Relaxed surfaces of ZrO2 (P42/nmc)

Miller indices refer to the conventional cell with roughly a = 3.6 Å, c = 5.2 Å. A slab's termination, or an adsorbate's site, needn't be the most stable one. Unless it was free, the lattice is the bulk crystal's, which may come from another functional.

A (001) slab (8 O and 4 Zr atoms), relaxed in r2SCAN:
12
Lattice="3.6014 0 0 0 3.6014 0 0 0 24.8999" pbc="T T F"
O 2.701 2.701 7.532
Zr 2.701 0.9 8.465
O 0.9 0.9 9.387
O 2.701 2.701 10.166
Zr 0.9 2.701 11.124
O 0.9 0.9 12.097
O 2.701 2.701 12.803
Zr 2.701 0.9 13.776
O 0.9 0.9 14.734
O 2.701 2.701 15.513
Zr 0.9 2.701 16.435
O 0.9 0.9 17.367

A (001) slab with F added as an adsorbate (1 F, 16 O and 8 Zr atoms, net moment 1 μB), relaxed in r2SCAN with the first 16 atoms held:
25
Lattice="3.6014 3.6014 0 -3.6014 3.6014 0 0 0 24.8999" pbc="T T F"
O -0.9 2.701 6.282
O 2.701 2.701 6.282
Zr -0.9 0.9 7.215
Zr -0.9 4.502 7.215
O 0.9 0.9 8.137
O 0.9 4.502 8.137
O -0.9 2.701 8.916
O 2.701 2.701 8.916
Zr -2.701 2.701 9.874
Zr 0.9 2.701 9.874
O 0.9 0.9 10.847
O 0.9 4.502 10.847
O -0.9 2.701 11.553
O 2.701 2.701 11.553
Zr -0.9 0.9 12.526
Zr -0.9 4.502 12.526
O 0.9 0.901 13.531
O 0.901 4.508 13.5
O -0.898 2.704 14.007
O 2.7 2.704 14.332
Zr 0.778 2.554 15.161
Zr -2.577 2.844 15.157
O 0.893 4.501 15.874
O -2.694 4.5 16.166
F -0.902 2.687 16.505

A (001) slab with F added as an adsorbate (1 F, 16 O and 8 Zr atoms, net moment 1 μB), relaxed in r2SCAN with the first 16 atoms held:
25
Lattice="3.6014 3.6014 0 -3.6014 3.6014 0 0 0 24.8999" pbc="T T F"
O -0.9 2.701 6.282
O 2.701 2.701 6.282
Zr -0.9 0.9 7.215
Zr -0.9 4.502 7.215
O 0.9 0.9 8.137
O 0.9 4.502 8.137
O -0.9 2.701 8.916
O 2.701 2.701 8.916
Zr -2.701 2.701 9.874
Zr 0.9 2.701 9.874
O 0.9 0.9 10.847
O 0.9 4.502 10.847
O -0.9 2.701 11.553
O 2.701 2.701 11.553
Zr -0.9 0.9 12.526
Zr -0.9 4.502 12.526
O 0.9 1.177 13.438
O 0.897 4.513 13.549
O -1.004 2.81 14.065
O 2.773 2.862 14.448
Zr 0.775 2.686 15.128
Zr 0.991 6.045 15.263
O -2.324 4.432 16.161
O 0.62 4.363 16.161
F -0.753 2.048 16.425

A (001) slab (16 O and 8 Zr atoms), relaxed in r2SCAN with the first 16 atoms held:
24
Lattice="3.6014 3.6014 0 -3.6014 3.6014 0 0 0 24.8999" pbc="T T F"
O -0.9 2.701 6.282
O 2.701 2.701 6.282
Zr -0.9 0.9 7.215
Zr -0.9 4.502 7.215
O 0.9 0.9 8.137
O 0.9 4.502 8.137
O -0.9 2.701 8.916
O 2.701 2.701 8.916
Zr -2.701 2.701 9.874
Zr 0.9 2.701 9.874
O 0.9 0.9 10.847
O 0.9 4.502 10.847
O -0.9 2.701 11.553
O 2.701 2.701 11.553
Zr -0.9 0.9 12.526
Zr -0.9 4.502 12.526
O -2.7 4.491 13.481
O 0.901 4.487 13.486
O -0.9 2.671 14.264
O -0.899 6.274 14.262
Zr 0.902 2.653 15.185
Zr 0.902 6.251 15.185
O -2.698 4.46 16.114
O 0.904 4.46 16.12
